Relaxed crystal structures

TlLaP2S6 (P21/c), relaxed in r2SCAN:
{"group": "P2_1/c", "cell": {"a": 12.157, "b": 7.579, "c": 11.469, "beta": 109.56}, "sites": [["Tl", "4e", 0.1284, 0.0963, 0.3735], ["La", "4e", 0.3515, 0.6068, 0.5974], ["P", "4e", 0.2116, 0.6201, 0.2687], ["P", "4e", 0.3285, 0.0992, 0.7545], ["S", "4e", 0.1184, 0.5255, 0.3692], ["S", "4e", 0.1314, 0.7044, 0.0944], ["S", "4e", 0.225, 0.216, 0.1442], ["S", "4e", 0.3263, 0.6926, 0.8629], ["S", "4e", 0.4095, 0.1849, 0.9304], ["S", "4e", 0.4447, 0.5169, 0.1847]]}

TlLaP2S6 (P21/c), relaxed in HSEsol:
{"group": "P2_1/c", "cell": {"a": 11.981, "b": 7.502, "c": 11.291, "beta": 109.55}, "sites": [["Tl", "4e", 0.1286, 0.0981, 0.3727], ["La", "4e", 0.351, 0.607, 0.597], ["P", "4e", 0.2114, 0.6193, 0.2677], ["P", "4e", 0.3287, 0.0993, 0.7534], ["S", "4e", 0.1189, 0.5241, 0.3712], ["S", "4e", 0.13, 0.7031, 0.0915], ["S", "4e", 0.2236, 0.2156, 0.1419], ["S", "4e", 0.3271, 0.6919, 0.8616], ["S", "4e", 0.4102, 0.1856, 0.9311], ["S", "4e", 0.4457, 0.5182, 0.1829]]}
